Relaxed surfaces of TiMg8Hg7 (R3m)

Miller indices refer to the conventional cell with roughly a = 9.7 Å, c = 11.9 Å. A slab's termination, or an adsorbate's site, needn't be the most stable one. Unless it was free, the lattice is the bulk crystal's, which may come from another functional.

A (01-12) slab (14 Hg, 16 Mg and 2 Ti atoms, net moment 0.2 μB), relaxed in RPBE with the first 16 atoms held:
32
Lattice="7.0431 0 0 0 9.9691 0 0 0 22.2765" pbc="T T F"
Ti 0.074 0 9.843
Mg 3.48 0 9.883
Hg 5.343 2.407 9.943
Hg 1.753 2.476 9.941
Mg 3.536 4.985 9.925
Hg 1.753 7.493 9.941
Hg 5.343 7.562 9.943
Mg 0.021 4.985 9.958
Hg 1.706 0 12.345
Mg 5.366 0 12.318
Mg 3.519 2.516 12.419
Mg 0.048 2.553 12.427
Hg 1.789 4.985 12.392
Hg 5.302 4.985 12.438
Mg 0.048 7.416 12.427
Mg 3.519 7.453 12.419
Hg 1.631 4.985 7.128
Mg 5.452 4.985 7.11
Hg 1.871 0 7.269
Hg 5.196 0 7.304
Mg 3.496 2.571 7.435
Mg 3.496 7.398 7.435
Mg 0.036 2.369 7.481
Mg 0.036 7.6 7.481
Ti 0.031 4.985 14.681
Mg 0.124 0 14.947
Mg 3.471 0 14.862
Hg 5.353 2.496 14.977
Mg 3.572 4.985 14.987
Hg 5.353 7.473 14.977
Hg 1.741 2.602 15.308
Hg 1.741 7.367 15.308
